Relaxed surfaces of CuGaZnS3 (C2221)

Miller indices refer to the conventional cell with roughly a = 5.3 Å, b = 15.9 Å, c = 5.3 Å. A slab's termination, or an adsorbate's site, needn't be the most stable one. Unless it was free, the lattice is the bulk crystal's, which may come from another functional.

A (130) slab (6 Cu, 6 Ga, 18 S and 6 Zn atoms), relaxed in r2SCAN:
36
Lattice="5.3286 0 0 0 11.302 0 0 0 23.6202" pbc="T T F"
S 5.306 1.057 6.793
S 5.291 4.796 7.025
S 0.064 8.605 7.022
Ga 4.333 2.833 7.551
Zn 4.275 6.755 7.623
Cu 4.348 10.524 7.561
Cu 1.091 1.038 8.79
Zn 1.312 4.813 8.934
Ga 1.247 8.669 8.931
S 2.597 2.868 8.986
S 2.589 10.53 8.96
S 2.553 6.753 9.08
S 5.232 1.025 10.793
Ga 3.916 10.442 10.841
Zn 3.906 2.942 10.945
S 5.297 4.822 10.876
Cu 3.97 6.703 10.895
S 5.283 8.591 10.863
Zn 1.241 1.012 12.675
Cu 1.306 8.553 12.725
S 2.633 10.435 12.744
S 2.568 2.929 12.827
Ga 1.251 4.815 12.779
S 2.619 6.666 12.757
S 5.218 8.504 14.541
S 5.261 1.086 14.634
S 5.253 4.726 14.66
Ga 3.911 6.588 14.689
Zn 3.976 10.444 14.686
Cu 3.756 2.916 14.83
Zn 1.611 8.501 15.998
Ga 1.669 1.122 16.07
Cu 1.683 4.733 16.059
S 2.729 6.652 16.598
S 2.627 10.46 16.595
S 2.641 2.898 16.827

A (130) slab (6 Cu, 6 Ga, 18 S and 6 Zn atoms), relaxed in r2SCAN:
36
Lattice="5.3286 0 0 0 11.302 0 0 0 23.606" pbc="T T F"
S 2.708 2.918 6.879
S 2.602 6.717 6.876
S 2.674 10.424 7.089
Zn 1.633 4.755 7.496
Cu 1.678 1.085 7.553
Ga 1.652 8.521 7.671
Zn 3.857 2.928 8.836
Cu 3.808 6.677 8.837
S 5.275 1.054 8.965
S 5.25 4.849 9.014
S 5.198 8.53 9.024
Ga 3.979 10.506 8.961
S 2.585 6.656 10.817
Cu 1.276 8.546 10.845
S 2.638 10.41 10.834
Zn 1.303 1.033 10.863
S 2.607 2.953 10.877
Ga 1.23 4.788 10.904
Ga 3.894 6.655 12.703
S 5.272 8.49 12.73
Zn 3.967 10.409 12.743
S 5.302 1.033 12.772
Cu 3.94 2.896 12.761
S 5.25 4.786 12.789
Ga 1.315 0.936 14.645
S 2.534 2.913 14.582
S 2.586 6.594 14.592
S 2.611 10.388 14.641
Cu 1.144 4.765 14.769
Zn 1.192 8.514 14.77
Ga 4.317 2.922 15.935
Zn 4.298 6.687 16.11
Cu 4.342 10.358 16.053
S 0.01 1.019 16.517
S 5.267 4.725 16.73
S 0.044 8.524 16.727

A (101) slab (12 Cu, 12 Ga, 36 S and 12 Zn atoms), relaxed in r2SCAN:
72
Lattice="7.5586 0 0 0 15.8838 0 0 0 23.6245" pbc="T T F"
S 2.795 7.951 6.78
S 6.608 13.24 6.752
S 2.817 2.598 6.942
S 6.629 2.572 6.975
S 6.601 7.999 7.099
S 2.865 13.257 7.09
Zn 0.853 12.242 7.532
Ga 0.96 1.593 7.573
Cu 4.706 1.609 7.567
Cu 0.998 6.98 7.597
Ga 4.605 7.067 7.586
Zn 4.845 12.189 7.562
Zn 6.59 3.927 8.846
Cu 2.874 9.021 8.792
Cu 6.589 14.303 8.776
Zn 2.844 3.892 8.863
S 0.946 5.261 9.03
S 4.7 5.288 8.963
Ga 6.674 9.239 9.004
S 1.022 10.49 8.989
Ga 2.858 14.525 8.968
S 0.89 15.73 8.988
S 4.774 15.772 8.998
S 4.723 10.463 9.053
Cu 0.918 1.261 10.804
S 2.841 2.539 10.815
S 6.582 2.57 10.795
S 2.812 7.891 10.843
S 6.628 13.189 10.837
Ga 4.726 1.228 10.871
Ga 0.923 6.572 10.915
Cu 4.724 6.607 10.859
S 6.61 7.917 10.905
Zn 0.965 11.823 10.922
Zn 4.708 11.854 10.944
S 2.821 13.23 10.882
Zn 2.828 3.912 12.681
Zn 6.571 3.881 12.702
S 4.714 5.288 12.742
Ga 6.613 14.514 12.71
S 0.926 15.859 12.72
S 0.908 5.247 12.787
Ga 2.81 9.17 12.754
Cu 6.618 9.203 12.82
S 0.954 10.512 12.83
S 4.695 10.481 12.809
Cu 2.812 14.549 12.766
S 4.724 15.833 12.782
Ga 0.862 1.297 14.621
S 2.813 2.521 14.571
S 6.514 2.549 14.635
S 2.761 7.83 14.627
S 6.645 7.788 14.636
S 6.59 13.203 14.595
Ga 4.678 6.583 14.656
S 2.836 13.23 14.661
Cu 4.662 1.079 14.832
Cu 0.947 6.361 14.849
Zn 4.692 11.834 14.761
Zn 0.946 11.869 14.778
Cu 6.537 14.922 16.027
Ga 2.931 15.008 16.038
Zn 2.69 4.247 16.063
Zn 6.683 4.3 16.093
Ga 6.576 9.535 16.052
Cu 2.83 9.551 16.057
S 0.935 0.057 16.525
S 4.67 5.315 16.534
S 0.907 10.514 16.649
S 4.719 10.54 16.683
S 4.741 0.009 16.845
S 0.928 5.298 16.872

A (021) slab (6 Cu, 6 Ga, 18 S and 6 Zn atoms), relaxed in r2SCAN with the first 14 atoms held:
36
Lattice="5.3608 0 0 -2.6804 9.5639 0 0 0 27.0114" pbc="T T F"
Cu 0 3.319 11.092
S 1.335 5.146 11.495
Zn 0 7.03 11.811
S 1.345 8.894 12.189
Ga 2.68 1.149 12.548
S 4.03 2.969 12.931
Ga 2.68 4.789 13.314
S -1.335 6.608 13.673
Zn 2.68 8.472 14.051
S 1.335 0.791 14.367
Cu 0 2.618 14.77
S 1.331 4.453 15.143
Cu 0 6.288 15.516
S 1.335 8.115 15.92
S 1.4 2.182 6.974
S 1.365 5.963 7.707
Zn 0.346 3.893 7.855
S 4.088 0.052 8.358
Ga 0.352 7.713 8.606
Ga 2.61 1.787 8.758
S 3.981 3.619 9.292
Zn 2.691 5.483 9.59
S -1.386 7.423 9.971
Cu 2.605 9.285 10.288
S 1.349 1.483 10.71
Zn 2.675 0.394 16.225
S 3.957 2.318 16.583
Ga 2.648 4.18 17.038
S -1.335 5.984 17.355
Ga 2.576 7.73 17.831
S 1.24 0.064 18.059
Zn 0.275 2.15 18.06
Cu 0.367 5.821 18.773
S 1.442 3.819 18.91
Cu 0.054 8.644 19.203
S 1.612 7.37 19.821

A (150) slab (8 Cu, 8 Ga, 24 S and 8 Zn atoms), relaxed in r2SCAN:
48
Lattice="5.3286 0 0 0 15.5784 0 0 0 26.3947" pbc="T T F"
S 0.242 11.421 7.429
Zn 4.029 10.07 8.048
S 5.316 15.038 8.129
Cu 4.381 13.051 8.451
S 2.447 8.907 8.889
S 5.276 3.034 9.234
Ga 4.329 1.004 9.274
Ga 1.339 10.843 9.372
S 2.622 12.718 9.8
Cu 1.118 14.518 10.047
S 0.029 6.723 10.16
Zn 4.253 4.786 10.297
Cu 3.95 8.486 10.618
S 2.597 0.681 10.673
Zn 1.306 2.587 11.087
S 5.264 10.355 11.148
Ga 3.947 12.183 11.607
S 2.526 4.437 11.698
Ga 1.212 6.35 12.032
S 5.258 14.027 11.988
S 2.639 8.08 12.497
Zn 3.923 0.271 12.579
S 5.291 2.121 12.972
Cu 1.295 9.881 12.958
Cu 3.959 3.954 13.437
S 2.627 11.714 13.423
Zn 1.259 13.564 13.816
S 5.303 5.756 13.897
Ga 3.876 7.485 14.362
S 2.594 15.387 14.407
S 5.191 9.398 14.697
Ga 1.282 1.653 14.788
S 2.599 3.481 15.247
Zn 3.971 11.249 15.307
S 5.261 13.155 15.722
Cu 1.286 5.35 15.777
Zn 1.588 9.05 16.097
S 2.693 7.113 16.235
Cu 3.782 14.896 16.348
S 5.286 1.118 16.594
Ga 4.003 2.992 17.023
Ga 1.665 12.831 17.12
S 2.611 10.801 17.161
S 5.112 4.928 17.505
Cu 1.717 0.785 17.944
Zn 1.365 3.765 18.347
S 2.651 14.375 18.266
S 2.906 2.414 18.966
